Relaxed structures from a DFT study of these cases:
- bis(ethylcyclopentadienyl)ruthenium adsorbed on Ru(0001), with a quarter layer of O in hcp hollows (2×2)
- the reaction Ru(EtCp)2 → C14H17Ru* + H* (by C-H scission, on the surface's metal atoms; Ru(EtCp)2 = bis(ethylcyclopentadienyl)ruthenium) on Ru(0001), with a quarter layer of O in hcp hollows (2×2)
- the reaction Ru(EtCp)2 → C14H17Ru* + H* (by C-H scission, with the H going to the surface's O; Ru(EtCp)2 = bis(ethylcyclopentadienyl)ruthenium) on Ru(0001), with a quarter layer of O in hcp hollows (2×2)
- the reaction Ru(EtCp)2 → Ru(EtCp)* + EtCp* (Ru(EtCp)2 = bis(ethylcyclopentadienyl)ruthenium) on Ru(0001), with a quarter layer of O in hcp hollows (2×2)

They can include metastable forms and reference structures, such as a clean host or a free molecule. Learned potentials proposed many of the starting structures, and made any amorphous part.

A slab (C14H18O4Ru65), relaxed in r2SCAN+rVV10 with the first 32 atoms held:
101
Lattice="10.788 0 0 -5.394 9.3427 0 0 0 30" pbc="T T F"
Ru 0 1.557 6
Ru 2.697 1.557 6
Ru 5.394 1.557 6
Ru 8.091 1.557 6
Ru -1.348 3.893 6
Ru 1.348 3.893 6
Ru 4.045 3.893 6
Ru 6.743 3.893 6
Ru -2.697 6.228 6
Ru 0 6.228 6
Ru 2.697 6.228 6
Ru 5.394 6.228 6
Ru -4.045 8.564 6
Ru -1.348 8.564 6
Ru 1.348 8.564 6
Ru 4.045 8.564 6
Ru 1.348 0.779 8.126
Ru 4.045 0.779 8.126
Ru 6.743 0.779 8.126
Ru 9.44 0.779 8.126
Ru 0 3.114 8.126
Ru 2.697 3.114 8.126
Ru 5.394 3.114 8.126
Ru 8.091 3.114 8.126
Ru -1.348 5.45 8.126
Ru 1.348 5.45 8.126
Ru 4.045 5.45 8.126
Ru 6.743 5.45 8.126
Ru -2.697 7.786 8.126
Ru 0 7.786 8.126
Ru 2.697 7.786 8.126
Ru 5.394 7.786 8.126
Ru -0.005 1.56 10.219
Ru 5.388 1.561 10.216
Ru -2.703 6.233 10.221
Ru 2.693 6.231 10.217
Ru 2.694 1.53 10.276
Ru 8.087 1.53 10.277
Ru -1.325 3.909 10.275
Ru 1.322 3.909 10.274
Ru 4.068 3.906 10.273
Ru 6.717 3.908 10.278
Ru -0.001 6.201 10.274
Ru 5.392 6.207 10.278
Ru -4.028 8.578 10.282
Ru -1.375 8.58 10.278
Ru 1.37 8.582 10.276
Ru 4.019 8.58 10.282
Ru 2.693 3.117 12.272
Ru 8.089 3.115 12.276
Ru -0.001 7.788 12.273
Ru 5.39 7.784 12.327
Ru 1.425 0.749 12.362
Ru 3.962 0.738 12.372
Ru 6.813 0.737 12.37
Ru 9.349 0.748 12.365
Ru -0.002 3.209 12.373
Ru 5.389 3.209 12.369
Ru -1.262 5.405 12.362
Ru 1.269 5.406 12.374
Ru 4.107 5.396 12.353
Ru 6.666 5.394 12.365
Ru -2.686 7.887 12.366
Ru 2.676 7.88 12.364
O -0.014 1.562 13.512
O 5.385 1.564 13.511
O -2.681 6.235 13.475
O 2.696 6.237 13.513
H 4.582 8.007 14.286
C 5.513 7.633 14.762
H 5.088 5.432 15.046
H 8.134 4.109 15.18
H 1.173 0.21 15.279
C 5.673 6.303 15.309
H 7.008 1.381 15.359
C -4.327 8.49 15.436
H 8.745 1.131 15.585
H 2.048 8.288 15.582
H -1.535 5.288 15.856
C 7.765 1.03 16.063
C -2.281 4.535 16.118
C 6.757 6.326 16.237
C -3.558 7.675 16.31
C 2.101 8.932 16.469
H -1.788 3.737 16.676
H 7.743 1.691 16.931
C 7.362 5.148 16.93
Ru 5.111 7.623 16.906
H -2.745 8.015 16.935
H 1.111 8.868 16.941
H 6.59 4.395 17.11
H 2.637 6.186 17.406
C 3.11 8.373 17.425
C 3.236 6.995 17.799
H -3.055 5.465 17.909
H 9.669 0.823 18.091
C 4.097 9.104 18.16
C 4.285 6.879 18.763
C 4.824 8.187 18.981
H 4.618 5.968 19.235
H 5.632 8.437 19.65

A slab (C14H18O4Ru65), relaxed in r2SCAN+rVV10 with the first 32 atoms held:
101
Lattice="10.788 0 0 -5.394 9.3427 0 0 0 30" pbc="T T F"
Ru 0 1.557 6
Ru 2.697 1.557 6
Ru 5.394 1.557 6
Ru 8.091 1.557 6
Ru -1.348 3.893 6
Ru 1.348 3.893 6
Ru 4.045 3.893 6
Ru 6.743 3.893 6
Ru -2.697 6.228 6
Ru 0 6.228 6
Ru 2.697 6.228 6
Ru 5.394 6.228 6
Ru -4.045 8.564 6
Ru -1.348 8.564 6
Ru 1.348 8.564 6
Ru 4.045 8.564 6
Ru 1.348 0.779 8.126
Ru 4.045 0.779 8.126
Ru 6.743 0.779 8.126
Ru 9.44 0.779 8.126
Ru 0 3.114 8.126
Ru 2.697 3.114 8.126
Ru 5.394 3.114 8.126
Ru 8.091 3.114 8.126
Ru -1.348 5.45 8.126
Ru 1.348 5.45 8.126
Ru 4.045 5.45 8.126
Ru 6.743 5.45 8.126
Ru -2.697 7.786 8.126
Ru 0 7.786 8.126
Ru 2.697 7.786 8.126
Ru 5.394 7.786 8.126
Ru -0.005 1.56 10.217
Ru 5.388 1.561 10.222
Ru -2.703 6.232 10.216
Ru 2.693 6.231 10.218
Ru 2.696 1.534 10.276
Ru 8.088 1.529 10.276
Ru -1.329 3.912 10.276
Ru 1.322 3.911 10.277
Ru 4.066 3.906 10.28
Ru 6.716 3.907 10.283
Ru -0.004 6.202 10.277
Ru 5.393 6.201 10.277
Ru -4.024 8.577 10.273
Ru -1.375 8.58 10.278
Ru 1.372 8.58 10.276
Ru 4.018 8.58 10.275
Ru 2.692 3.115 12.319
Ru 8.09 3.116 12.28
Ru -0.002 7.787 12.276
Ru 5.391 7.787 12.272
Ru 1.411 0.724 12.35
Ru 3.969 0.723 12.367
Ru 6.823 0.73 12.368
Ru 9.357 0.731 12.371
Ru -0.019 3.209 12.355
Ru 5.404 3.21 12.371
Ru -1.276 5.414 12.37
Ru 1.256 5.422 12.365
Ru 4.124 5.419 12.36
Ru 6.659 5.409 12.375
Ru -2.703 7.879 12.37
Ru 2.695 7.877 12.375
O -0.011 1.567 13.504
O 5.403 1.555 13.493
O -2.7 6.233 13.514
O 2.689 6.227 13.511
H 1.927 3.515 14.191
C 2.767 2.991 14.71
H 1.953 0.902 14.992
H -1.208 3.657 14.983
H -0.859 8.469 15.236
C 2.658 1.669 15.283
H 8.152 2.657 15.268
H 4.092 4.718 15.281
C 3.793 3.693 15.445
C -1.849 3.236 15.764
H 0.498 9.323 15.967
H -0.663 1.488 16.162
C -0.412 8.763 16.192
C 3.652 1.533 16.294
H -2.324 4.071 16.285
C 4.34 2.785 16.39
H 0.088 5.104 16.465
C -1.048 2.352 16.711
H -0.139 7.855 16.733
Ru 2.198 3.115 16.807
C 3.997 0.268 17.007
H 5.149 2.998 17.074
C 0.493 4.427 17.204
H -2.31 9.036 17.189
C 0.084 3.065 17.398
H 9.073 1.952 17.484
H 4.427 0.505 17.984
C 1.538 4.732 18.124
H 2.051 5.677 18.21
C 0.901 2.535 18.448
H 0.841 1.53 18.841
C 1.796 3.558 18.895
H 2.53 3.461 19.68

A slab (C14H18O4Ru65), relaxed in r2SCAN+rVV10 with the first 32 atoms held:
101
Lattice="10.788 0 0 -5.394 9.3427 0 0 0 30" pbc="T T F"
Ru 0 1.557 6
Ru 2.697 1.557 6
Ru 5.394 1.557 6
Ru 8.091 1.557 6
Ru -1.348 3.893 6
Ru 1.348 3.893 6
Ru 4.045 3.893 6
Ru 6.743 3.893 6
Ru -2.697 6.228 6
Ru 0 6.228 6
Ru 2.697 6.228 6
Ru 5.394 6.228 6
Ru -4.045 8.564 6
Ru -1.348 8.564 6
Ru 1.348 8.564 6
Ru 4.045 8.564 6
Ru 1.348 0.779 8.126
Ru 4.045 0.779 8.126
Ru 6.743 0.779 8.126
Ru 9.44 0.779 8.126
Ru 0 3.114 8.126
Ru 2.697 3.114 8.126
Ru 5.394 3.114 8.126
Ru 8.091 3.114 8.126
Ru -1.348 5.45 8.126
Ru 1.348 5.45 8.126
Ru 4.045 5.45 8.126
Ru 6.743 5.45 8.126
Ru -2.697 7.786 8.126
Ru 0 7.786 8.126
Ru 2.697 7.786 8.126
Ru 5.394 7.786 8.126
Ru -0.004 1.56 10.218
Ru 5.388 1.562 10.219
Ru -2.702 6.23 10.217
Ru 2.692 6.229 10.221
Ru 2.695 1.534 10.283
Ru 8.087 1.528 10.273
Ru -1.329 3.911 10.274
Ru 1.328 3.908 10.283
Ru 4.062 3.909 10.282
Ru 6.717 3.909 10.273
Ru -0.004 6.2 10.279
Ru 5.39 6.202 10.279
Ru -4.023 8.581 10.275
Ru -1.375 8.58 10.274
Ru 1.371 8.58 10.274
Ru 4.019 8.578 10.274
Ru 2.694 3.125 12.334
Ru 8.087 3.115 12.27
Ru -0.004 7.787 12.273
Ru 5.394 7.79 12.282
Ru 1.422 0.724 12.356
Ru 3.969 0.72 12.362
Ru 6.819 0.732 12.369
Ru 9.349 0.731 12.362
Ru -0.018 3.205 12.356
Ru 5.403 3.201 12.361
Ru -1.275 5.406 12.373
Ru 1.258 5.416 12.372
Ru 4.127 5.415 12.366
Ru 6.664 5.406 12.367
Ru -2.695 7.873 12.367
Ru 2.692 7.879 12.369
O -0.009 1.537 13.489
O 5.386 1.542 13.504
O -2.705 6.231 13.515
O 2.697 6.235 13.498
H 2.833 2.376 14.308
C 2.578 3.261 14.928
H 5.322 4.594 14.911
H 5.919 7.647 14.905
H 0.322 3.196 14.983
H -2.807 8.954 15.235
H -5.321 9.31 15.331
H 5.336 2.916 15.397
C 1.245 3.587 15.378
C 5.011 3.908 15.716
C -4.84 8.404 15.703
C 3.52 3.933 15.799
C -3.398 8.668 16.115
C 1.362 4.491 16.467
H -2.946 7.735 16.475
H 5.354 8.013 16.533
C 2.747 4.697 16.726
H 6.805 4.237 16.865
Ru 2.291 2.56 16.969
C 5.725 4.309 16.999
H 0.541 4.933 17.009
C 2.153 0.364 17.185
H 4.379 0.556 17.348
H 5.498 5.34 17.28
H 3.152 5.32 17.509
C 3.402 0.842 17.709
H 0.056 0.847 17.792
H 5.433 3.659 17.826
C 1.115 0.985 17.947
C 3.13 1.729 18.795
C 1.711 1.826 18.935
H 3.863 2.24 19.4
H 1.184 2.424 19.662

A slab (C14H18O4Ru65), relaxed in r2SCAN+rVV10 with the first 32 atoms held:
101
Lattice="10.788 0 0 -5.394 9.3427 0 0 0 30" pbc="T T F"
Ru 0 1.557 6
Ru 2.697 1.557 6
Ru 5.394 1.557 6
Ru 8.091 1.557 6
Ru -1.348 3.893 6
Ru 1.348 3.893 6
Ru 4.045 3.893 6
Ru 6.743 3.893 6
Ru -2.697 6.228 6
Ru 0 6.228 6
Ru 2.697 6.228 6
Ru 5.394 6.228 6
Ru -4.045 8.564 6
Ru -1.348 8.564 6
Ru 1.348 8.564 6
Ru 4.045 8.564 6
Ru 1.348 0.779 8.126
Ru 4.045 0.779 8.126
Ru 6.743 0.779 8.126
Ru 9.44 0.779 8.126
Ru 0 3.114 8.126
Ru 2.697 3.114 8.126
Ru 5.394 3.114 8.126
Ru 8.091 3.114 8.126
Ru -1.348 5.45 8.126
Ru 1.348 5.45 8.126
Ru 4.045 5.45 8.126
Ru 6.743 5.45 8.126
Ru -2.697 7.786 8.126
Ru 0 7.786 8.126
Ru 2.697 7.786 8.126
Ru 5.394 7.786 8.126
Ru -0.003 1.56 10.219
Ru 5.387 1.562 10.221
Ru -2.703 6.232 10.218
Ru 2.692 6.231 10.218
Ru 2.696 1.535 10.283
Ru 8.087 1.53 10.274
Ru -1.327 3.91 10.274
Ru 1.324 3.906 10.283
Ru 4.064 3.905 10.282
Ru 6.714 3.908 10.278
Ru -0.005 6.201 10.275
Ru 5.393 6.203 10.274
Ru -4.024 8.581 10.275
Ru -1.374 8.581 10.28
Ru 1.369 8.582 10.275
Ru 4.018 8.581 10.273
Ru 2.7 3.112 12.335
Ru 8.088 3.117 12.272
Ru -0.003 7.783 12.283
Ru 5.39 7.789 12.27
Ru 1.412 0.728 12.361
Ru 3.967 0.726 12.367
Ru 6.818 0.737 12.369
Ru 9.354 0.736 12.368
Ru -0.019 3.211 12.362
Ru 5.403 3.21 12.372
Ru -1.282 5.405 12.367
Ru 1.258 5.414 12.356
Ru 4.125 5.422 12.355
Ru 6.66 5.408 12.372
Ru -2.704 7.877 12.367
Ru 2.695 7.889 12.361
O -0.019 1.572 13.504
O 5.391 1.554 13.498
O -2.701 6.235 13.515
O 2.673 6.247 13.488
H 2.007 3.378 14.296
H -0.375 7.457 14.85
C 2.9 3.16 14.921
H 2.719 0.103 14.955
H 3.98 5.144 14.964
H -0.219 5.02 15.156
H 1.287 7.06 15.337
H 1.235 0.938 15.355
C 3.845 4.156 15.371
C 2.243 0.735 15.724
C 0.247 7.062 15.669
C 3.002 2.018 15.805
C -0.221 5.663 16.047
H -1.269 5.704 16.369
C 4.556 3.613 16.473
H 0.15 7.762 16.503
C 4.038 2.314 16.741
H -3.81 8.39 16.895
Ru 2.414 3.784 16.952
H 5.349 4.106 17.014
C -3.216 9.296 17.028
C 0.581 5.015 17.136
H -0.385 3.001 17.306
H -2.224 8.99 17.365
H 4.371 1.658 17.53
C 0.357 3.699 17.666
H 1.722 0.553 17.819
H 2.042 6.589 17.755
C 1.631 5.603 17.905
C 1.244 3.495 18.765
C 2.042 4.671 18.906
H 1.3 2.613 19.384
H 2.808 4.834 19.648

A slab (C14H18O4Ru65), relaxed in r2SCAN+rVV10 with the first 32 atoms held:
101
Lattice="10.788 0 0 -5.394 9.3427 0 0 0 30" pbc="T T F"
Ru 0 1.557 6
Ru 2.697 1.557 6
Ru 5.394 1.557 6
Ru 8.091 1.557 6
Ru -1.348 3.893 6
Ru 1.348 3.893 6
Ru 4.045 3.893 6
Ru 6.743 3.893 6
Ru -2.697 6.228 6
Ru 0 6.228 6
Ru 2.697 6.228 6
Ru 5.394 6.228 6
Ru -4.045 8.564 6
Ru -1.348 8.564 6
Ru 1.348 8.564 6
Ru 4.045 8.564 6
Ru 1.348 0.779 8.126
Ru 4.045 0.779 8.126
Ru 6.743 0.779 8.126
Ru 9.44 0.779 8.126
Ru 0 3.114 8.126
Ru 2.697 3.114 8.126
Ru 5.394 3.114 8.126
Ru 8.091 3.114 8.126
Ru -1.348 5.45 8.126
Ru 1.348 5.45 8.126
Ru 4.045 5.45 8.126
Ru 6.743 5.45 8.126
Ru -2.697 7.786 8.126
Ru 0 7.786 8.126
Ru 2.697 7.786 8.126
Ru 5.394 7.786 8.126
Ru -0.003 1.566 10.228
Ru 5.393 1.558 10.217
Ru 1.323 3.907 10.249
Ru -2.705 6.232 10.219
Ru 2.689 6.225 10.232
Ru 2.698 1.524 10.265
Ru 8.087 1.526 10.278
Ru -1.332 3.924 10.272
Ru 4.074 3.909 10.268
Ru 6.721 3.909 10.273
Ru -0.019 6.2 10.269
Ru 5.385 6.196 10.263
Ru -4.022 8.584 10.261
Ru -1.37 8.576 10.268
Ru 1.371 8.583 10.281
Ru 4.016 8.581 10.273
Ru 2.704 3.109 12.256
Ru 8.09 3.116 12.296
Ru 0.028 3.168 12.331
Ru 1.311 5.407 12.333
Ru -0.007 7.787 12.274
Ru 5.397 7.783 12.258
Ru 1.432 0.733 12.361
Ru 3.966 0.733 12.37
Ru 6.819 0.726 12.375
Ru 9.363 0.722 12.367
Ru 5.386 3.204 12.364
Ru 4.123 5.403 12.371
Ru 6.651 5.413 12.358
Ru -2.698 7.88 12.37
Ru 2.693 7.878 12.375
Ru -1.26 5.407 12.519
O 0.002 1.542 13.52
O 5.391 1.563 13.514
O 2.699 6.236 13.524
O -2.804 6.284 13.613
H 7.613 3.49 14.242
H 9.083 2.512 14.627
H 0.229 4.541 14.597
C -0.712 5.134 14.566
H 5.315 7.227 14.824
H 0.086 7.24 15.025
H -3.687 9.264 14.968
C 8.348 3.205 15.058
H 5.274 4.45 15.324
C -0.536 6.411 15.35
C -1.727 4.441 15.453
H 3.831 5.428 15.552
H 7.009 1.649 15.694
Ru -2.735 6.598 15.747
C 5.989 7.429 15.652
C -3.836 8.495 15.713
C 7.545 2.492 16.132
C 4.541 4.777 16.067
H 3.995 3.896 16.409
H 6.808 3.158 16.584
C -1.641 4.964 16.75
C -0.87 6.177 16.703
C 6.08 6.64 16.825
H 8.204 2.114 16.917
C -3.126 8.359 16.934
C 5.216 5.491 17.229
H -2.333 9.005 17.279
H -2.088 4.538 17.638
H -0.594 6.78 17.557
C -3.644 7.207 17.612
H 5.818 4.792 17.819
H 4.452 5.876 17.918
H -3.313 6.829 18.569

A slab (C14H18O4Ru65), relaxed in r2SCAN+rVV10 with the first 32 atoms held:
101
Lattice="10.788 0 0 -5.394 9.3427 0 0 0 30" pbc="T T F"
Ru 0 1.557 6
Ru 2.697 1.557 6
Ru 5.394 1.557 6
Ru 8.091 1.557 6
Ru -1.348 3.893 6
Ru 1.348 3.893 6
Ru 4.045 3.893 6
Ru 6.743 3.893 6
Ru -2.697 6.228 6
Ru 0 6.228 6
Ru 2.697 6.228 6
Ru 5.394 6.228 6
Ru -4.045 8.564 6
Ru -1.348 8.564 6
Ru 1.348 8.564 6
Ru 4.045 8.564 6
Ru 1.348 0.779 8.126
Ru 4.045 0.779 8.126
Ru 6.743 0.779 8.126
Ru 9.44 0.779 8.126
Ru 0 3.114 8.126
Ru 2.697 3.114 8.126
Ru 5.394 3.114 8.126
Ru 8.091 3.114 8.126
Ru -1.348 5.45 8.126
Ru 1.348 5.45 8.126
Ru 4.045 5.45 8.126
Ru 6.743 5.45 8.126
Ru -2.697 7.786 8.126
Ru 0 7.786 8.126
Ru 2.697 7.786 8.126
Ru 5.394 7.786 8.126
Ru -0.005 1.561 10.218
Ru 5.389 1.56 10.218
Ru -2.702 6.23 10.222
Ru 2.692 6.23 10.216
Ru 2.693 1.529 10.274
Ru 8.086 1.533 10.282
Ru -1.333 3.908 10.279
Ru 1.325 3.91 10.272
Ru 4.068 3.911 10.277
Ru 6.721 3.906 10.286
Ru -0.004 6.202 10.277
Ru 5.39 6.2 10.279
Ru -4.024 8.583 10.273
Ru -1.375 8.581 10.274
Ru 1.371 8.58 10.276
Ru 4.019 8.577 10.274
Ru 2.695 3.116 12.272
Ru 8.09 3.114 12.327
Ru -0.003 7.788 12.274
Ru 5.391 7.788 12.273
Ru 1.423 0.738 12.373
Ru 3.963 0.735 12.372
Ru 6.811 0.72 12.363
Ru 9.367 0.718 12.357
Ru 0.014 3.2 12.351
Ru 5.38 3.204 12.365
Ru -1.266 5.42 12.366
Ru 1.266 5.403 12.369
Ru 4.118 5.405 12.374
Ru 6.648 5.415 12.369
Ru -2.702 7.891 12.364
Ru 2.693 7.875 12.371
O -0.011 1.558 13.512
O 5.393 1.55 13.508
O 2.688 6.228 13.511
O -2.713 6.254 13.481
H 8.375 2.16 14.377
C 8.198 3.161 14.793
H -0.508 4.017 14.954
C -1.552 4.071 15.23
H 6.027 3.051 15.368
H 3.859 7.814 15.411
C 6.978 3.553 15.46
H 2.73 9.167 15.478
H 0.47 6.091 15.645
H -1.772 7.12 15.92
H -0.265 0.511 15.986
C -2.144 5.061 16.067
C 3.41 8.553 16.078
C 7.26 4.724 16.213
C 0.038 6.208 16.644
C -1.482 6.295 16.585
C 9.874 0.062 16.745
H 6.544 5.285 16.796
H 2.811 8.009 16.812
Ru 8.478 3.05 16.959
H 0.457 7.119 17.074
H 0.359 5.36 17.253
H 5.126 8.759 17.354
C 9.338 1.146 17.63
H -1.891 6.535 17.571
H 7.178 0.62 17.924
H 0.357 2.423 17.943
C 8.004 1.28 18.141
C -0.686 2.237 18.154
C 7.951 2.441 18.973
C -1.535 3.035 18.98
H 7.083 2.806 19.5
H -1.248 3.928 19.515

A slab (C14H18O4Ru65), relaxed in r2SCAN+rVV10 with the first 32 atoms held:
101
Lattice="10.788 0 0 -5.394 9.3427 0 0 0 30" pbc="T T F"
Ru 0 1.557 6
Ru 2.697 1.557 6
Ru 5.394 1.557 6
Ru 8.091 1.557 6
Ru -1.348 3.893 6
Ru 1.348 3.893 6
Ru 4.045 3.893 6
Ru 6.743 3.893 6
Ru -2.697 6.228 6
Ru 0 6.228 6
Ru 2.697 6.228 6
Ru 5.394 6.228 6
Ru -4.045 8.564 6
Ru -1.348 8.564 6
Ru 1.348 8.564 6
Ru 4.045 8.564 6
Ru 1.348 0.779 8.126
Ru 4.045 0.779 8.126
Ru 6.743 0.779 8.126
Ru 9.44 0.779 8.126
Ru 0 3.114 8.126
Ru 2.697 3.114 8.126
Ru 5.394 3.114 8.126
Ru 8.091 3.114 8.126
Ru -1.348 5.45 8.126
Ru 1.348 5.45 8.126
Ru 4.045 5.45 8.126
Ru 6.743 5.45 8.126
Ru -2.697 7.786 8.126
Ru 0 7.786 8.126
Ru 2.697 7.786 8.126
Ru 5.394 7.786 8.126
Ru -0.003 1.56 10.219
Ru 5.392 1.56 10.212
Ru -2.704 6.23 10.224
Ru 2.694 6.233 10.22
Ru 2.696 1.532 10.272
Ru 8.09 1.535 10.281
Ru -1.328 3.909 10.269
Ru 1.323 3.91 10.264
Ru 4.064 3.915 10.288
Ru 6.72 3.905 10.278
Ru -0.003 6.203 10.27
Ru 5.388 6.205 10.253
Ru -4.037 8.576 10.268
Ru -1.369 8.581 10.271
Ru 1.367 8.587 10.27
Ru 4.032 8.577 10.27
Ru 2.672 3.105 12.296
Ru 8.086 3.122 12.296
Ru -0.002 7.788 12.27
Ru 5.395 7.782 12.332
Ru -2.685 7.874 12.346
Ru 2.68 7.882 12.347
Ru 1.437 0.749 12.367
Ru 3.967 0.732 12.368
Ru 6.82 0.725 12.362
Ru 9.357 0.74 12.365
Ru 0.011 3.214 12.353
Ru 5.398 3.182 12.38
Ru -1.26 5.405 12.353
Ru 1.261 5.407 12.362
Ru 4.111 5.425 12.414
Ru 6.665 5.41 12.367
H 3.923 3.838 13.404
O 5.42 1.515 13.517
O -0.006 1.586 13.489
O -2.671 6.216 13.481
O 2.64 6.275 13.506
H 7.718 3.369 14.388
C 5.457 8.027 14.369
H 5.54 3.826 14.942
H -3.126 8.159 14.874
H 3.295 8.092 15.018
H -1.499 2.926 15.138
C -4.158 8.238 15.19
C 4.339 8.211 15.271
C 8.252 3.183 15.35
H -2.177 5.27 15.698
H 7.753 2.316 15.791
C 5.548 4.374 15.872
Ru 5.534 6.593 16.101
C 8.141 4.432 16.218
H 3.366 4.628 16.293
H 2.658 1.332 16.387
C -4.537 8.613 16.513
C 4.39 4.788 16.594
C 6.722 4.768 16.586
C 4.823 8.593 16.556
H -2.077 4.273 17.139
C 2.176 1.202 17.358
H 1.288 1.838 17.373
H 4.216 8.81 17.425
H -2.695 8.458 17.559
C -3.598 9.076 17.577
C 4.841 5.436 17.784
C 6.275 5.429 17.774
H 2.863 1.552 18.13
H 6.916 5.843 18.539
H 4.214 5.859 18.554
H -4.057 8.946 18.562

A slab (C14H18O4Ru65), relaxed in r2SCAN+rVV10 with the first 32 atoms held:
101
Lattice="10.788 0 0 -5.394 9.3427 0 0 0 30" pbc="T T F"
Ru 0 1.557 6
Ru 2.697 1.557 6
Ru 5.394 1.557 6
Ru 8.091 1.557 6
Ru -1.348 3.893 6
Ru 1.348 3.893 6
Ru 4.045 3.893 6
Ru 6.743 3.893 6
Ru -2.697 6.228 6
Ru 0 6.228 6
Ru 2.697 6.228 6
Ru 5.394 6.228 6
Ru -4.045 8.564 6
Ru -1.348 8.564 6
Ru 1.348 8.564 6
Ru 4.045 8.564 6
Ru 1.348 0.779 8.126
Ru 4.045 0.779 8.126
Ru 6.743 0.779 8.126
Ru 9.44 0.779 8.126
Ru 0 3.114 8.126
Ru 2.697 3.114 8.126
Ru 5.394 3.114 8.126
Ru 8.091 3.114 8.126
Ru -1.348 5.45 8.126
Ru 1.348 5.45 8.126
Ru 4.045 5.45 8.126
Ru 6.743 5.45 8.126
Ru -2.697 7.786 8.126
Ru 0 7.786 8.126
Ru 2.697 7.786 8.126
Ru 5.394 7.786 8.126
Ru 0.004 1.547 10.223
Ru 5.391 1.557 10.224
Ru -1.336 3.895 10.226
Ru -2.719 6.236 10.221
Ru 2.701 6.238 10.221
Ru -4.071 8.561 10.237
Ru 1.376 8.584 10.246
Ru 2.696 1.533 10.283
Ru 8.087 1.54 10.277
Ru 1.327 3.91 10.255
Ru 4.062 3.901 10.274
Ru 6.715 3.906 10.267
Ru -0.01 6.212 10.253
Ru 5.388 6.257 10.254
Ru -1.38 8.574 10.276
Ru 4.066 8.555 10.27
Ru 2.693 3.115 12.266
Ru 8.087 3.131 12.254
Ru 0.001 3.228 12.321
Ru -1.269 5.382 12.345
Ru 1.244 5.394 12.344
Ru -0.028 7.787 12.283
Ru 1.413 0.735 12.369
Ru 3.963 0.739 12.378
Ru 6.816 0.728 12.354
Ru 9.376 0.746 12.374
Ru 5.393 3.204 12.361
Ru 4.126 5.42 12.354
Ru 6.659 5.439 12.357
Ru -2.708 7.85 12.399
Ru 2.699 7.86 12.358
Ru 5.326 7.787 13.291
O 5.396 1.566 13.507
O 0.02 1.669 13.472
O 2.644 6.167 13.455
O -2.609 6.174 13.582
Ru -1.012 7.015 14.5
H 4.08 4.811 14.959
H 9.66 0.637 15.088
H 6.587 4.405 15.054
C -4.654 8.744 15.142
C 4.734 9.01 15.106
H 1.536 0.131 15.151
H 2.987 7.655 15.202
C 4.055 7.769 15.177
C 5.006 6.715 15.31
H -3.563 6.815 15.34
C 6.289 7.333 15.257
H 1.111 8.856 15.255
H 1.561 6.167 15.401
C 4.719 5.297 15.705
C 0.459 8.106 15.681
C 0.693 6.698 15.762
H -0.12 4.047 15.861
C 5.961 4.455 15.951
H 5.684 3.432 16.209
C -0.832 8.362 16.237
H -1.308 9.33 16.296
C -0.45 6.074 16.372
H 4.114 5.342 16.62
H -1.65 4.346 16.663
C -0.59 4.617 16.669
C -1.372 7.124 16.685
H 6.564 4.865 16.766
H -2.341 6.991 17.145
C 0.041 4.239 18.012
H 1.107 4.476 18.018
H -0.07 3.171 18.206
H -0.427 4.785 18.833

A slab (C14H18O4Ru65), relaxed in r2SCAN+rVV10 with the first 32 atoms held:
101
Lattice="10.788 0 0 -5.394 9.3427 0 0 0 30" pbc="T T F"
Ru 0 1.557 6
Ru 2.697 1.557 6
Ru 5.394 1.557 6
Ru 8.091 1.557 6
Ru -1.348 3.893 6
Ru 1.348 3.893 6
Ru 4.045 3.893 6
Ru 6.743 3.893 6
Ru -2.697 6.228 6
Ru 0 6.228 6
Ru 2.697 6.228 6
Ru 5.394 6.228 6
Ru -4.045 8.564 6
Ru -1.348 8.564 6
Ru 1.348 8.564 6
Ru 4.045 8.564 6
Ru 1.348 0.779 8.126
Ru 4.045 0.779 8.126
Ru 6.743 0.779 8.126
Ru 9.44 0.779 8.126
Ru 0 3.114 8.126
Ru 2.697 3.114 8.126
Ru 5.394 3.114 8.126
Ru 8.091 3.114 8.126
Ru -1.348 5.45 8.126
Ru 1.348 5.45 8.126
Ru 4.045 5.45 8.126
Ru 6.743 5.45 8.126
Ru -2.697 7.786 8.126
Ru 0 7.786 8.126
Ru 2.697 7.786 8.126
Ru 5.394 7.786 8.126
Ru -0.006 1.564 10.228
Ru 5.399 1.557 10.22
Ru -2.702 6.22 10.22
Ru -0.019 6.22 10.22
Ru 4.036 8.58 10.223
Ru 2.706 1.538 10.281
Ru 8.098 1.541 10.272
Ru -1.323 3.919 10.27
Ru 1.33 3.915 10.263
Ru 4.068 3.887 10.261
Ru 6.722 3.91 10.277
Ru 2.681 6.23 10.267
Ru 5.414 6.211 10.268
Ru -4.027 8.567 10.291
Ru -1.364 8.578 10.286
Ru 1.354 8.567 10.26
Ru 6.784 0.75 12.343
Ru 2.7 3.139 12.303
Ru 8.105 3.107 12.272
Ru -0.023 3.2 12.341
Ru 4.079 5.403 12.318
Ru 0.047 7.749 12.275
Ru 2.681 7.841 12.302
Ru 5.354 7.789 12.285
Ru 1.446 0.729 12.362
Ru 3.98 0.724 12.384
Ru 9.371 0.732 12.398
Ru 5.429 3.188 12.362
Ru -1.257 5.393 12.361
Ru 1.353 5.42 12.395
Ru 6.689 5.397 12.367
Ru -2.686 7.871 12.378
O 0.05 1.59 13.508
O 5.399 1.563 13.521
O -2.676 6.229 13.514
O 4.098 8.505 13.898
C 2.495 4.748 13.989
H 1.485 2.79 14.642
H 3.91 6.467 14.563
C 3.576 5.451 14.732
C 2.282 3.508 14.78
H 4.254 8.824 14.796
H -0.934 3.2 15.243
H -0.892 6.189 15.218
H -2.293 4.29 15.518
H 3.693 0.791 15.562
H 0.969 8.064 15.684
C 3.141 3.5 15.923
C 3.932 4.68 15.88
C -1.678 3.512 15.979
Ru 1.811 5.286 15.969
C -0.197 6.19 16.046
H 5.105 1.586 16.239
H 8.461 2.659 16.187
C 0.791 7.19 16.296
C 4.095 1.244 16.471
H 4.674 4.962 16.614
C 3.212 2.406 16.937
H 2.2 2.039 17.134
C -0.105 5.188 17.063
H 4.153 0.472 17.241
C -1.008 4.01 17.254
C 1.506 6.816 17.474
H -0.435 3.201 17.72
H 3.591 2.814 17.878
C 0.955 5.58 17.942
H 2.313 7.367 17.933
H -1.778 4.292 17.983
H 1.275 5.033 18.816
